Relaxed structures from a DFT study of these cases:
- a regular Si-Si bond with added 2 F near the interface of SiO2 on Si(001) (model 2)
- a regular Si-Si bond near the interface of SiO2 on Si(001) (model 2)

They can include metastable forms and reference structures, such as a clean host or a free molecule. Learned potentials proposed many of the starting structures, and made any amorphous part.

A periodic cell (F2H6O84Si167, charge +2), relaxed in r2SCAN:
259
Lattice="12.1738 0 0 0 12.1738 0 0.0833 -0.0539 29.9199" pbc="T T T"
H 12.13 8.181 0.065
Si 9.066 6.938 0.184
Si 7.023 10.748 0.513
Si 4.105 5.236 0.643
O 7.852 7.917 0.661
Si 0.925 0.409 0.814
O 8.607 5.558 0.904
H 3.523 1.224 1.087
Si 10.068 3 1.083
O 3.835 6.78 1.057
Si 11.153 7.746 1.076
O 2.022 11.412 1.148
Si 4.909 1.752 1.187
Si 0.029 4.09 1.205
Si 10.897 11.641 1.252
Si 7.301 8.84 1.908
O 2.951 9.08 1.901
Si 6.135 0.042 2.19
Si 8.724 4.579 2.21
Si 1.123 2.327 2.297
Si 4.727 3.743 2.349
Si 3.52 7.632 2.405
Si 10.963 9.641 2.449
Si 9.898 1.136 2.477
Si 12.039 6.056 2.45
Si 2.49 10.552 2.45
Si 6.723 4.257 3.515
Si 5.575 7.984 3.502
Si 7.906 0.651 3.63
Si 9.002 9.178 3.62
Si 4.343 11.486 3.604
Si 2.951 2.99 3.665
Si 1.765 6.651 3.705
Si 10.255 5.446 3.809
Si 0.597 10.213 3.826
Si 11.626 1.81 3.864
Si 6.108 6.104 4.881
Si 3.66 1.144 4.967
Si 7.284 2.466 4.983
Si 2.377 4.811 5.042
Si 9.611 7.331 5.027
Si 4.912 9.693 5.001
Si 8.46 10.98 5.013
Si 12.185 12.093 5.12
Si 10.951 3.645 5.153
Si 1.193 8.408 5.151
Si 5.463 1.818 6.344
Si 4.262 5.463 6.301
Si 1.866 0.56 6.401
Si 9.082 3.027 6.417
Si 7.82 6.689 6.399
Si 11.459 7.876 6.426
Si 3.066 9.08 6.391
Si 6.673 10.351 6.403
Si 10.305 11.534 6.404
Si 0.592 4.259 6.478
Si 6.063 -0.003 7.739
Si 4.848 3.64 7.711
Si 3.642 7.248 7.733
Si 9.715 1.188 7.76
Si 1.225 2.384 7.765
Si 8.474 4.861 7.757
Si 12.119 6.076 7.803
Si 7.239 8.509 7.757
Si 10.9 9.71 7.772
Si 2.434 10.896 7.753
Si 7.897 0.58 9.104
Si 11.561 1.779 9.119
Si 3.029 3.03 9.118
Si 6.644 4.242 9.113
Si 10.283 5.454 9.146
Si 1.788 6.712 9.116
Si 5.41 7.909 9.123
Si 9.064 9.104 9.114
Si 0.581 10.327 9.106
Si 4.241 11.566 9.096
Si 3.623 1.176 10.481
Si 7.265 2.389 10.45
Si 10.929 3.602 10.467
Si 2.393 4.868 10.454
Si 6.049 6.085 10.462
Si 9.696 7.3 10.482
Si 1.17 8.521 10.504
Si 4.798 9.741 10.475
Si 8.492 10.924 10.475
Si 12.165 12.121 10.507
Si 5.451 1.776 11.832
Si 9.087 2.969 11.808
Si 0.559 4.272 11.823
Si 4.206 5.489 11.812
Si 7.856 6.72 11.823
Si 6.629 10.381 11.794
Si 1.826 0.548 11.887
Si 11.495 7.932 11.86
Si 2.968 9.196 11.863
Si 10.335 11.477 11.852
Si 1.228 2.435 13.134
Si 4.857 3.633 13.117
Si 8.474 4.835 13.09
Si 3.589 7.334 13.142
Si 7.264 8.594 13.146
Si 9.673 1.107 13.168
Si 12.06 6.086 13.189
Si 6.005 12.124 13.243
Si 10.94 9.701 13.335
Si 2.383 10.918 13.392
Si 11.561 1.743 14.396
Si 5.427 7.979 14.449
Si 3.063 3.029 14.498
Si 6.669 4.24 14.469
Si 10.207 5.431 14.53
Si 1.726 6.767 14.46
Si 7.847 0.517 14.582
Si 9.019 9.208 14.617
Si 4.263 11.503 14.747
Si 0.548 10.311 14.839
Si 10.909 3.521 15.715
Si 2.532 4.974 15.681
Si 6.158 6.155 15.71
Si 7.386 2.452 15.812
Si 9.105 7.143 15.752
Si 12.136 0.147 16.012
Si 3.671 1.277 15.966
Si 1.302 8.389 16.136
Si 4.962 9.602 16.104
Si 8.485 10.993 16.152
O 7.642 6.64 16.312
Si 0.564 4.356 16.845
Si 4.172 6.057 17.034
F 9.89 7.534 17.085
Si 10.102 0.266 17.242
Si 5.583 1.997 17.196
Si 9.32 2.568 17.183
Si 1.801 0.88 17.341
O 11.887 5.696 17.321
Si 3.379 8.331 17.328
Si 6.811 9.963 17.563
Si 0.306 7.091 17.872
O 5.344 3.354 18.056
O 6.117 0.87 18.224
H 2.184 11.905 18.2
Si 1.477 2.976 18.486
O 9.119 3.331 18.633
Si 4.284 4.411 18.68
F 1.601 6.552 18.677
O 3.18 8.713 18.917
O 10.37 10.039 18.911
O 2.913 3.588 18.965
O 11.499 7.667 18.977
Si 6.053 11.631 19.007
Si 10.625 11.583 19.346
Si 7.324 8.421 19.433
O 6.353 7.1 19.484
O 8.897 8.014 19.645
O 4.554 11.479 19.599
Si 10.4 8.615 19.666
O 0.494 2.957 19.761
O 12.161 11.8 19.848
O 4.873 4.966 20.071
Si 8.93 3.148 20.244
O 7.084 11.645 20.252
O 7.992 1.867 20.508
Si 3.053 8.441 20.526
Si 5.429 6.378 20.636
H 6.925 9.226 20.605
O 9.673 11.987 20.594
O 2.397 0.096 20.821
O 10.354 2.832 20.926
Si 8.199 0.347 21.019
O 8.258 4.435 20.96
O 4.148 7.32 20.971
O 1.534 8.103 20.972
Si 3.74 11.368 20.993
O 11.05 8.863 21.123
Si 0.824 0.002 21.201
Si 11.937 2.794 21.19
O 3.407 9.821 21.273
O 0.252 1.385 21.804
O 11.814 6.509 21.807
Si 0.128 8.048 21.785
O 6.352 5.985 21.911
O 0.129 3.956 22.221
O 4.644 11.866 22.225
Si 7.366 4.766 22.289
O 0.706 11.037 22.312
H 8.05 0.226 22.469
O 6.589 3.409 22.734
Si 12.05 5.377 22.922
O 0.248 8.701 23.269
O 8.276 5.204 23.559
Si 0.103 10.284 23.596
O 1.198 5.811 23.72
Si 4.642 0.073 23.792
O 10.75 10.788 23.784
O 4.973 1.642 23.855
O 10.836 5.368 23.973
Si 6.162 2.679 24.118
O 3.185 11.939 24.422
Si 9.471 4.811 24.588
O 5.755 11.441 24.626
O 9.632 3.201 24.726
O 7.401 1.881 24.806
O 8.248 10.674 24.776
O 5.6 6.406 24.935
O 6.354 8.915 24.936
O 0.976 10.613 24.923
O 3.272 5.17 25.01
Si 9.77 11.125 25.024
O 5.604 3.807 25.12
O 9.723 0.564 25.243
Si 1.69 5.391 25.183
Si 6.765 10.423 25.338
Si 8.898 1.946 25.429
Si 4.782 5.13 25.496
Si 2.428 11.03 25.513
O 0.989 3.971 25.585
Si 6.069 7.639 25.864
O 3.322 9.732 25.882
O 9.229 5.476 26.05
O 1.334 6.596 26.213
O 10.35 10.198 26.218
O 2.919 2.455 26.591
O 7.401 7.262 26.701
O 0.464 1.551 26.812
Si 1.38 2.913 26.755
O 4.892 7.949 26.93
O 2.215 11.792 26.924
O 8.804 2.258 27.015
O 6.698 10.554 26.975
O 4.758 5.207 27.117
H 3.633 2.713 27.182
Si 8.3 6.041 27.245
Si 3.748 9.018 27.279
O 12.049 8.498 27.49
Si 1.127 7.431 27.584
Si 11.168 9.875 27.557
Si 0.932 0.24 27.674
O 7.334 4.836 27.764
O 2.455 8.302 27.934
O 12.052 11.202 27.868
O 5.452 2.947 28.072
O 1.107 3.707 28.126
Si 5.797 4.54 28.142
O 5.521 0.315 28.244
O 4.425 10.08 28.317
Si 5.838 10.888 28.328
O 9.29 0.151 28.48
Si 8.892 1.725 28.516
O 9.171 6.605 28.501
O 10.034 9.784 28.749
O 0.942 6.295 28.751
Si 5.882 1.695 29.013
O 1.267 0.766 29.18
O 7.475 1.828 29.287
Si 1.316 4.79 29.277
O 9.901 2.63 29.401
O 5.505 5.136 29.614
Si 9.401 11.085 29.551
O 2.887 4.692 29.732

A periodic cell (F2H6O84Si167, charge +2), relaxed in r2SCAN:
259
Lattice="12.1738 0 0 0 12.1738 0 0.0833 -0.0539 29.9199" pbc="T T T"
H 12.133 8.171 0.063
Si 9.07 6.934 0.195
Si 7.025 10.742 0.513
Si 4.111 5.234 0.649
O 7.856 7.915 0.668
Si 0.935 0.401 0.804
O 8.609 5.557 0.915
H 3.53 1.223 1.098
Si 10.071 2.994 1.078
O 3.847 6.78 1.06
Si 11.16 7.741 1.08
O 2.034 11.408 1.148
Si 4.917 1.75 1.192
Si 0.033 4.085 1.2
Si 10.906 11.635 1.248
Si 7.307 8.84 1.914
O 2.963 9.079 1.903
Si 6.144 0.04 2.191
Si 8.732 4.573 2.216
Si 1.134 2.323 2.288
Si 4.738 3.743 2.353
Si 3.53 7.63 2.409
Si 9.911 1.132 2.474
Si 12.048 6.049 2.45
Si 10.976 9.638 2.45
Si 2.502 10.551 2.452
Si 6.734 4.258 3.522
Si 5.584 7.985 3.505
Si 7.919 0.651 3.627
Si 9.013 9.179 3.621
Si 4.354 11.486 3.606
Si 2.96 2.989 3.665
Si 1.774 6.648 3.706
Si 10.266 5.441 3.812
Si 0.609 10.212 3.827
Si 11.64 1.806 3.86
Si 6.123 6.11 4.886
Si 3.674 1.146 4.968
Si 7.299 2.466 4.983
Si 2.389 4.811 5.044
Si 9.625 7.332 5.026
Si 4.923 9.694 5.002
Si 8.473 10.983 5.011
Si 0.027 12.091 5.121
Si 10.967 3.641 5.152
Si 1.204 8.407 5.152
Si 5.479 1.821 6.345
Si 4.275 5.472 6.3
Si 1.882 0.559 6.403
Si 9.1 3.025 6.418
Si 7.836 6.697 6.404
Si 11.469 7.879 6.427
Si 3.075 9.084 6.391
Si 6.685 10.352 6.4
Si 10.318 11.537 6.403
Si 0.605 4.258 6.481
Si 6.078 -0.004 7.735
Si 4.868 3.651 7.705
Si 3.656 7.258 7.735
Si 9.729 1.187 7.764
Si 1.238 2.38 7.768
Si 8.496 4.865 7.752
Si 12.131 6.08 7.803
Si 7.263 8.523 7.765
Si 10.909 9.715 7.775
Si 2.449 10.898 7.76
Si 7.912 0.565 9.105
Si 11.573 1.777 9.128
Si 3.046 3.045 9.104
Si 6.67 4.244 9.107
Si 10.297 5.465 9.149
Si 1.796 6.728 9.114
Si 5.429 7.92 9.12
Si 9.082 9.122 9.137
Si 0.587 10.341 9.106
Si 4.263 11.566 9.098
Si 7.277 2.376 10.433
Si 2.404 4.879 10.441
Si 6.082 6.095 10.446
Si 3.64 1.192 10.46
Si 10.944 3.609 10.463
Si 9.71 7.31 10.494
Si 1.173 8.54 10.501
Si 4.844 9.752 10.486
Si 8.523 10.941 10.518
Si 12.169 12.119 10.53
Si 5.467 1.762 11.818
Si 9.099 2.946 11.783
Si 0.568 4.3 11.818
Si 4.236 5.491 11.774
Si 7.869 6.727 11.835
Si 2.981 9.23 11.832
Si 6.676 10.363 11.843
Si 1.843 0.594 11.865
Si 11.502 7.962 11.875
Si 10.36 11.49 11.929
Si 8.437 4.789 13.04
Si 1.23 2.467 13.132
Si 4.852 3.622 13.081
Si 3.612 7.352 13.066
Si 9.723 1.161 13.226
Si 12.048 6.106 13.186
Si 7.318 8.578 13.224
Si 2.429 10.982 13.345
Si 6.042 12.132 13.259
Si 10.936 9.686 13.415
Si 6.646 4.209 14.442
Si 1.774 6.798 14.391
Si 5.404 7.99 14.423
Si 11.595 1.874 14.486
Si 3.069 3.045 14.478
Si 10.137 5.417 14.461
Si 7.881 0.539 14.6
Si 9.05 9.129 14.795
Si 0.622 10.406 14.784
Si 4.292 11.517 14.756
Si 2.526 4.998 15.642
Si 6.046 6.119 15.644
Si 7.399 2.469 15.833
Si 10.959 3.695 15.825
Si 9.029 6.953 15.89
F 11.227 7.568 15.906
Si 12.171 0.207 16.031
Si 3.686 1.305 15.952
Si 1.607 8.554 15.978
Si 5.045 9.617 16.118
Si 8.531 11.037 16.186
O 7.473 6.622 16.289
Si 0.651 4.546 16.97
Si 4.14 6.022 17.026
Si 5.583 2.007 17.202
Si 9.34 2.65 17.198
Si 12.176 7.523 17.237
Si 10.133 0.337 17.267
Si 1.827 0.942 17.349
F 9.619 6.606 17.347
Si 3.497 8.314 17.325
Si 6.871 9.997 17.579
O 0.264 5.995 17.683
O 5.337 3.354 18.074
O 6.051 0.864 18.241
H 2.202 11.98 18.228
O 11.406 8.271 18.405
Si 1.493 3.022 18.515
O 9.104 3.398 18.65
Si 4.297 4.417 18.712
O 3.133 8.586 18.902
O 2.919 3.623 19.049
Si 6.059 11.631 19.032
O 9.937 10.231 19.174
Si 7.375 8.419 19.406
Si 10.518 11.718 19.432
O 6.354 7.142 19.502
O 8.933 7.916 19.523
Si 10.338 8.718 19.524
O 4.564 11.392 19.615
O 0.479 2.953 19.769
O 12.093 11.739 19.857
O 4.921 4.988 20.081
Si 8.911 3.237 20.26
O 7.098 11.727 20.271
O 7.901 2.009 20.525
Si 3.034 8.373 20.515
H 7.085 9.246 20.597
O 9.674 0.116 20.69
Si 5.459 6.4 20.658
O 2.365 0.072 20.784
O 10.335 2.904 20.939
O 1.54 7.901 20.908
O 11.131 8.723 20.914
O 8.274 4.531 20.993
O 4.173 7.327 21.005
Si 3.691 11.319 20.976
Si 8.139 0.502 21.058
Si 0.793 -0.029 21.179
Si 11.916 2.782 21.195
O 3.278 9.785 21.238
Si 0.125 7.932 21.703
O 0.206 1.35 21.774
O 11.771 6.412 21.786
O 6.359 6.025 21.951
O 4.594 11.787 22.219
O 0.153 3.89 22.271
Si 7.375 4.809 22.328
O 0.699 11.014 22.298
H 7.945 0.372 22.503
O 6.604 3.441 22.753
Si 12.046 5.322 22.936
O 0.211 8.649 23.159
O 8.277 5.23 23.608
Si 0.097 10.221 23.553
O 1.191 5.804 23.713
Si 4.629 0.041 23.774
O 4.99 1.607 23.784
O 10.747 10.73 23.772
O 10.845 5.331 24
Si 6.153 2.662 24.105
O 3.174 11.927 24.421
Si 9.473 4.794 24.615
O 5.745 11.414 24.61
O 9.612 3.18 24.72
O 7.384 1.863 24.808
O 8.24 10.648 24.756
O 5.619 6.369 24.943
O 6.351 8.89 24.934
O 0.991 10.511 24.877
O 3.266 5.184 25.01
Si 9.764 11.094 25.006
O 5.554 3.76 25.118
O 9.714 0.538 25.212
Si 1.684 5.391 25.179
Si 6.759 10.401 25.326
Si 8.887 1.918 25.42
Si 4.775 5.106 25.499
Si 2.419 10.987 25.489
O 0.994 3.967 25.587
Si 6.077 7.612 25.865
O 3.341 9.711 25.869
O 9.252 5.447 26.084
O 1.318 6.599 26.202
O 10.337 10.181 26.213
O 2.92 2.429 26.578
O 7.414 7.246 26.698
O 0.463 1.546 26.809
Si 1.386 2.902 26.751
O 4.898 7.923 26.929
O 2.178 11.75 26.893
O 8.806 2.227 27.006
O 6.697 10.546 26.963
O 4.752 5.184 27.119
H 3.64 2.697 27.158
Si 8.306 6.025 27.258
Si 3.756 8.999 27.271
O 12.046 8.495 27.492
Si 1.124 7.427 27.579
Si 11.156 9.866 27.555
Si 0.921 0.225 27.661
O 7.331 4.823 27.765
O 2.456 8.293 27.922
O 12.027 11.202 27.861
O 5.45 2.933 28.074
O 1.13 3.696 28.126
Si 5.794 4.526 28.145
O 5.52 0.302 28.244
O 4.432 10.063 28.309
Si 5.842 10.876 28.321
O 9.291 0.139 28.484
Si 8.893 1.711 28.514
O 9.171 6.596 28.514
O 0.944 6.287 28.742
O 10.025 9.771 28.749
Si 5.882 1.682 29.015
O 1.279 0.743 29.166
O 7.475 1.817 29.283
Si 1.322 4.785 29.275
O 9.899 2.624 29.395
O 5.507 5.129 29.614
Si 9.402 11.074 29.555
O 2.89 4.694 29.741

A periodic cell (F2H6O84Si167, charge +1, net moment 1 μB), relaxed in r2SCAN:
259
Lattice="12.1738 0 0 0 12.1738 0 0.0833 -0.0539 29.9199" pbc="T T T"
H 12.119 8.185 0.061
Si 9.06 6.951 0.191
Si 7.023 10.756 0.523
Si 4.099 5.243 0.651
O 7.843 7.934 0.653
Si 0.921 0.417 0.819
O 8.594 5.576 0.912
H 3.518 1.232 1.086
Si 10.057 3.011 1.087
O 3.831 6.789 1.054
Si 11.149 7.757 1.082
O 2.022 11.422 1.144
Si 4.903 1.761 1.196
Si 0.02 4.1 1.212
Si 10.894 11.651 1.255
Si 7.298 8.846 1.917
O 2.953 9.091 1.89
Si 6.129 0.051 2.198
Si 8.716 4.591 2.215
Si 1.116 2.336 2.3
Si 4.72 3.752 2.357
Si 3.515 7.641 2.406
Si 2.488 10.56 2.45
Si 9.895 1.15 2.477
Si 12.033 6.067 2.456
Si 10.965 9.654 2.454
Si 6.718 4.266 3.521
Si 5.568 7.993 3.498
Si 7.903 0.66 3.631
Si 9.003 9.186 3.617
Si 4.335 11.493 3.605
Si 2.942 2.999 3.671
Si 1.766 6.664 3.703
Si 10.248 5.455 3.812
Si 0.602 10.22 3.825
Si 11.621 1.815 3.868
Si 6.101 6.114 4.885
Si 3.652 1.153 4.969
Si 7.279 2.474 4.985
Si 2.368 4.824 5.044
Si 9.607 7.342 5.032
Si 4.909 9.703 5.003
Si 8.458 10.989 5.011
Si 12.186 12.102 5.121
Si 10.942 3.653 5.153
Si 1.19 8.419 5.155
Si 5.457 1.823 6.346
Si 4.258 5.468 6.303
Si 1.861 0.561 6.405
Si 9.079 3.031 6.421
Si 7.819 6.694 6.397
Si 11.462 7.881 6.425
Si 3.067 9.084 6.392
Si 6.672 10.354 6.401
Si 10.302 11.539 6.4
Si 0.587 4.264 6.479
Si 6.061 0.003 7.736
Si 4.84 3.645 7.714
Si 3.639 7.256 7.736
Si 9.71 1.192 7.76
Si 1.217 2.389 7.766
Si 8.466 4.867 7.76
Si 12.111 6.081 7.806
Si 7.237 8.516 7.758
Si 10.897 9.718 7.77
Si 2.434 10.904 7.754
Si 7.894 0.579 9.105
Si 11.556 1.778 9.123
Si 3.022 3.029 9.121
Si 6.642 4.242 9.116
Si 10.283 5.453 9.148
Si 1.787 6.71 9.116
Si 5.414 7.909 9.124
Si 9.066 9.105 9.112
Si 0.578 10.327 9.104
Si 4.241 11.564 9.096
Si 3.619 1.175 10.482
Si 7.259 2.388 10.454
Si 10.921 3.601 10.471
Si 2.388 4.869 10.458
Si 6.045 6.086 10.466
Si 9.692 7.303 10.481
Si 1.168 8.525 10.5
Si 4.8 9.747 10.471
Si 8.49 10.926 10.474
Si 12.161 12.121 10.508
Si 5.446 1.77 11.833
Si 9.084 2.963 11.812
Si 0.557 4.266 11.825
Si 4.208 5.484 11.815
Si 7.861 6.715 11.824
Si 6.63 10.375 11.795
Si 1.822 0.542 11.89
Si 11.497 7.925 11.86
Si 2.972 9.19 11.857
Si 10.331 11.473 11.856
Si 1.222 2.43 13.137
Si 4.85 3.626 13.124
Si 8.47 4.832 13.093
Si 3.586 7.336 13.136
Si 7.262 8.592 13.144
Si 9.667 1.103 13.174
Si 12.057 6.083 13.19
Si 6.001 12.119 13.243
Si 10.938 9.695 13.334
Si 2.382 10.911 13.39
Si 11.558 1.735 14.399
Si 5.43 7.965 14.446
Si 3.061 3.019 14.499
Si 6.671 4.231 14.467
Si 10.209 5.422 14.532
Si 1.734 6.755 14.454
Si 7.84 0.509 14.585
Si 9.018 9.195 14.618
Si 4.259 11.494 14.749
Si 0.547 10.299 14.838
Si 10.905 3.512 15.72
Si 2.517 4.963 15.684
Si 6.154 6.146 15.709
Si 7.377 2.445 15.816
Si 9.102 7.132 15.753
Si 12.134 0.137 16.012
Si 3.665 1.269 15.969
Si 1.301 8.375 16.133
Si 4.957 9.589 16.1
Si 8.481 10.985 16.148
O 7.639 6.631 16.317
Si 0.562 4.343 16.853
Si 4.17 6.042 17.032
F 9.886 7.522 17.09
Si 10.096 0.259 17.237
Si 5.576 1.988 17.196
Si 9.316 2.559 17.18
Si 1.796 0.867 17.345
O 11.882 5.681 17.342
Si 3.376 8.316 17.326
Si 6.806 9.954 17.559
Si 0.305 7.081 17.871
O 5.335 3.337 18.07
O 6.113 0.86 18.226
H 2.172 11.885 18.199
Si 1.471 2.963 18.487
O 9.117 3.318 18.638
Si 4.274 4.402 18.682
F 1.597 6.549 18.688
O 3.176 8.705 18.918
O 10.37 10.034 18.912
O 2.903 3.582 18.976
O 11.501 7.664 18.979
Si 6.048 11.621 19.004
Si 10.619 11.581 19.34
Si 7.32 8.417 19.426
O 6.352 7.092 19.484
O 8.894 8.009 19.646
O 4.549 11.472 19.601
Si 10.398 8.609 19.663
O 0.494 2.942 19.773
O 12.153 11.799 19.853
O 4.867 4.959 20.075
Si 8.928 3.138 20.245
O 7.075 11.639 20.256
O 7.987 1.861 20.52
Si 3.049 8.434 20.524
Si 5.425 6.371 20.631
H 6.921 9.216 20.603
O 9.667 11.979 20.591
O 2.391 0.09 20.83
O 10.349 2.824 20.935
Si 8.193 0.338 21.018
O 8.257 4.428 20.962
O 4.146 7.315 20.973
O 1.531 8.095 20.98
Si 3.734 11.361 20.992
O 11.045 8.856 21.124
Si 0.818 -0.003 21.203
Si 11.933 2.785 21.195
O 3.4 9.814 21.274
O 0.245 1.377 21.817
O 11.807 6.503 21.809
Si 0.121 8.042 21.785
O 6.348 5.98 21.91
O 0.121 3.948 22.23
O 4.639 11.857 22.227
Si 7.362 4.763 22.288
O 0.699 11.029 22.313
H 8.047 0.211 22.469
O 6.586 3.407 22.736
Si 12.043 5.372 22.925
O 0.237 8.695 23.272
O 8.27 5.203 23.559
Si 0.096 10.279 23.597
O 1.19 5.81 23.722
Si 4.637 0.069 23.791
O 10.743 10.787 23.788
O 4.969 1.638 23.852
O 10.83 5.368 23.978
Si 6.155 2.678 24.119
O 3.179 11.938 24.421
Si 9.463 4.812 24.591
O 5.748 11.439 24.63
O 9.623 3.202 24.727
O 7.393 1.881 24.81
O 8.241 10.675 24.781
O 5.598 6.406 24.94
O 6.349 8.916 24.943
O 0.971 10.61 24.923
O 3.265 5.182 25.011
Si 9.763 11.125 25.028
O 5.591 3.806 25.116
O 9.716 0.566 25.242
Si 1.684 5.398 25.186
Si 6.759 10.424 25.347
Si 8.89 1.947 25.433
Si 4.775 5.13 25.5
Si 2.421 11.032 25.515
O 0.983 3.978 25.59
Si 6.063 7.639 25.871
O 3.317 9.736 25.886
O 9.218 5.478 26.052
O 1.326 6.607 26.211
O 10.343 10.199 26.22
O 2.92 2.48 26.579
O 7.394 7.264 26.708
O 0.463 1.559 26.813
Si 1.377 2.921 26.76
O 4.883 7.95 26.932
O 2.209 11.8 26.921
O 8.799 2.262 27.016
O 6.692 10.557 26.981
O 4.753 5.207 27.119
H 3.626 2.688 27.2
Si 8.293 6.041 27.253
Si 3.743 9.023 27.285
O 12.042 8.504 27.491
Si 1.12 7.436 27.588
Si 11.161 9.881 27.563
Si 0.927 0.247 27.677
O 7.325 4.835 27.764
O 2.448 8.308 27.936
O 12.048 11.208 27.862
O 5.442 2.947 28.074
O 1.107 3.711 28.132
Si 5.788 4.539 28.148
O 5.516 0.318 28.249
O 4.422 10.084 28.32
Si 5.838 10.891 28.342
O 9.286 0.159 28.481
Si 8.887 1.732 28.521
O 9.166 6.606 28.506
O 0.936 6.297 28.747
O 10.027 9.794 28.751
Si 5.875 1.698 29.023
O 1.265 0.772 29.18
O 7.468 1.837 29.286
Si 1.309 4.794 29.287
O 9.893 2.644 29.4
O 5.497 5.139 29.615
Si 9.397 11.097 29.56
O 2.883 4.7 29.733
